Relaxed structures: Fm-3m NaF(100) on P-421m AgYTe2(100)

6 cells of NaF(100) on 2 of AgYTe2(100), with [001] along [001]; the film is strained by +4.5% and +1.9% in the plane and −0.9% along its normal. The learned potential PET-MAD placed the film on the substrate, for up to three pairs of terminations. DFT then relaxed up to 6 Å on each side of the interface, with the rest of the substrate held and the rest of the film rigid, and the same atoms of each slab alone.

The interface (14 Ag, 48 F, 48 Na, 28 Te and 14 Y atoms), relaxed in r2SCAN+rVV10:
152
Lattice="4.6337 0 0 0 14.2488 0 0 0 57.6" pbc="T T F"
Te 3.522 2.335 7.019
Te 3.522 9.46 7.019
Y 1.193 3.375 8.611
Y 1.193 10.5 8.611
Ag 3.801 0.658 9.139
Ag 3.801 7.782 9.139
Te 3.512 5.102 9.954
Te 3.512 12.227 9.954
Te 1.296 1.523 10.912
Te 1.296 8.648 10.912
Ag 4.59 3.663 12.271
Y 3.659 7.074 12.269
Ag 4.59 10.788 12.271
Y 3.659 14.199 12.269
Te 1.324 5.682 13.697
Te 1.324 12.807 13.697
Te 3.31 2.12 14.376
Te 3.31 9.245 14.376
Ag 0 0 15.818
Y 0.937 3.562 15.818
Ag 0 7.124 15.818
Y 0.937 10.687 15.818
Te 3.31 5.004 17.26
Te 3.31 12.129 17.26
Te 1.324 1.442 17.938
Te 1.324 8.566 17.938
Y 3.696 0 19.38
Ag 0 3.562 19.38
Y 3.696 7.124 19.38
Ag 0 10.687 19.38
Te 1.324 5.682 20.822
Te 1.324 12.807 20.822
Te 3.31 2.12 21.5
Te 3.31 9.245 21.5
Ag 0 0 22.942
Y 0.937 3.562 22.942
Ag 0 7.124 22.942
Y 0.937 10.687 22.942
Te 3.31 5.004 24.384
Te 3.31 12.129 24.384
Te 1.324 1.442 25.062
Te 1.324 8.566 25.062
Y 3.674 0.048 26.487
Ag 4.587 3.459 26.515
Y 3.671 7.177 26.482
Ag 4.58 10.579 26.519
Te 1.304 5.594 27.822
Te 1.305 12.709 27.827
Te 3.519 2.012 28.826
Te 3.473 9.146 28.818
Ag 3.815 6.486 29.617
Ag 3.836 13.593 29.635
Y 1.225 3.759 30.143
Y 1.157 10.878 30.155
Te 3.564 4.826 31.727
Te 3.487 11.945 31.745
F 2.548 1.451 34.699
F 0.243 3.792 34.738
Na 0.227 6.186 34.731
F 0.237 8.579 34.675
Na 2.554 8.555 34.747
F 2.541 10.919 34.742
Na 2.554 13.321 34.74
Na 0.231 1.427 34.754
Na 2.548 3.82 34.778
F 2.536 6.204 34.766
Na 0.235 10.956 34.765
F 0.246 13.328 34.758
F 0.232 1.443 37.002
Na 2.549 1.44 36.994
Na 0.232 3.816 37.009
F 2.55 3.813 37.012
F 0.228 6.194 36.996
Na 2.543 6.193 37.014
Na 0.232 8.564 36.983
F 2.55 8.569 36.997
F 0.231 10.939 37.006
Na 2.549 10.943 37.008
Na 0.235 13.316 37.012
F 2.553 13.318 36.999
Na 0.231 1.442 39.269
F 2.548 1.441 39.264
F 0.232 3.818 39.268
Na 2.548 3.814 39.273
Na 0.229 6.194 39.268
F 2.546 6.193 39.269
F 0.231 8.566 39.26
Na 2.547 8.567 39.267
Na 0.231 10.937 39.271
F 2.548 10.942 39.268
F 0.232 13.316 39.269
Na 2.549 13.316 39.27
F 0.231 1.442 41.535
Na 2.547 1.442 41.535
Na 0.231 3.817 41.535
F 2.547 3.817 41.535
F 0.231 6.192 41.535
Na 2.547 6.192 41.535
Na 0.231 8.567 41.535
F 2.547 8.567 41.535
F 0.231 10.941 41.535
Na 2.547 10.941 41.535
Na 0.231 13.316 41.535
F 2.547 13.316 41.535
Na 0.231 1.442 43.786
F 2.547 1.442 43.786
F 0.231 3.817 43.786
Na 2.547 3.817 43.786
Na 0.231 6.192 43.786
F 2.547 6.192 43.786
F 0.231 8.567 43.786
Na 2.547 8.567 43.786
Na 0.231 10.941 43.786
F 2.547 10.941 43.786
F 0.231 13.316 43.786
Na 2.547 13.316 43.786
F 0.231 1.442 46.038
Na 2.547 1.442 46.038
Na 0.231 3.817 46.038
F 2.547 3.817 46.038
F 0.231 6.192 46.038
Na 2.547 6.192 46.038
Na 0.231 8.567 46.038
F 2.547 8.567 46.038
F 0.231 10.941 46.038
Na 2.547 10.941 46.038
Na 0.231 13.316 46.038
F 2.547 13.316 46.038
Na 0.236 1.447 48.308
F 2.553 1.445 48.305
F 0.236 3.82 48.305
Na 2.553 3.822 48.308
Na 0.236 6.196 48.308
F 2.553 6.194 48.305
F 0.236 8.569 48.305
Na 2.553 8.571 48.308
Na 0.236 10.946 48.308
F 2.553 10.944 48.305
F 0.236 13.319 48.305
Na 2.553 13.321 48.308
F 0.231 1.442 50.591
Na 2.547 1.442 50.561
Na 0.23 3.817 50.561
F 2.548 3.817 50.591
F 0.231 6.191 50.591
Na 2.547 6.191 50.561
Na 0.23 8.566 50.561
F 2.548 8.566 50.591
F 0.231 10.941 50.591
Na 2.547 10.941 50.561
Na 0.23 13.316 50.561
F 2.548 13.316 50.591

The strained slab of Fm-3m NaF(100) alone (48 F and 48 Na atoms), relaxed in r2SCAN+rVV10:
96
Lattice="4.6337 0 0 0 14.2488 0 0 0 30.24" pbc="T T F"
Na 0.225 1.44 7.212
F 2.542 1.439 7.184
F 0.226 3.817 7.183
Na 2.543 3.817 7.212
Na 0.225 6.192 7.214
F 2.544 6.192 7.18
F 0.226 8.565 7.187
Na 2.543 8.566 7.214
Na 0.227 10.942 7.212
F 2.545 10.942 7.181
F 0.227 13.315 7.181
Na 2.542 13.316 7.213
F 0.225 1.44 9.47
Na 2.541 1.439 9.467
Na 0.227 3.814 9.466
F 2.543 3.816 9.469
F 0.226 6.19 9.472
Na 2.542 6.189 9.468
Na 0.226 8.563 9.468
F 2.541 8.567 9.472
F 0.228 10.944 9.47
Na 2.543 10.941 9.466
Na 0.228 13.314 9.468
F 2.544 13.317 9.472
Na 0.225 1.444 11.737
F 2.541 1.446 11.737
F 0.227 3.819 11.736
Na 2.541 3.818 11.736
Na 0.227 6.192 11.737
F 2.544 6.193 11.738
F 0.226 8.567 11.737
Na 2.541 8.57 11.737
Na 0.226 10.942 11.737
F 2.544 10.943 11.736
F 0.226 13.318 11.738
Na 2.542 13.317 11.738
F 0.226 1.443 14.003
Na 2.543 1.443 14.003
Na 0.226 3.818 14.003
F 2.543 3.818 14.003
F 0.226 6.193 14.003
Na 2.543 6.193 14.003
Na 0.226 8.567 14.003
F 2.543 8.567 14.003
F 0.226 10.942 14.003
Na 2.543 10.942 14.003
Na 0.226 13.317 14.003
F 2.543 13.317 14.003
Na 0.226 1.443 16.255
F 2.543 1.443 16.255
F 0.226 3.818 16.255
Na 2.543 3.818 16.255
Na 0.226 6.193 16.255
F 2.543 6.193 16.255
F 0.226 8.567 16.255
Na 2.543 8.567 16.255
Na 0.226 10.942 16.255
F 2.543 10.942 16.255
F 0.226 13.317 16.255
Na 2.543 13.317 16.255
F 0.226 1.443 18.507
Na 2.543 1.443 18.507
Na 0.226 3.818 18.507
F 2.543 3.818 18.507
F 0.226 6.193 18.507
Na 2.543 6.193 18.507
Na 0.226 8.567 18.507
F 2.543 8.567 18.507
F 0.226 10.942 18.507
Na 2.543 10.942 18.507
Na 0.226 13.317 18.507
F 2.543 13.317 18.507
Na 0.232 1.448 20.777
F 2.549 1.446 20.773
F 0.232 3.82 20.773
Na 2.549 3.822 20.777
Na 0.232 6.197 20.777
F 2.549 6.195 20.773
F 0.232 8.57 20.773
Na 2.549 8.572 20.777
Na 0.232 10.947 20.777
F 2.549 10.945 20.773
F 0.232 13.319 20.773
Na 2.549 13.322 20.777
Na 2.543 1.443 23.029
Na 0.226 3.817 23.029
Na 2.543 6.192 23.029
Na 0.226 8.567 23.029
Na 2.543 10.942 23.029
Na 0.226 13.317 23.029
F 0.227 1.442 23.06
F 2.544 3.817 23.06
F 0.227 6.192 23.06
F 2.544 8.567 23.06
F 0.227 10.942 23.06
F 2.544 13.316 23.06
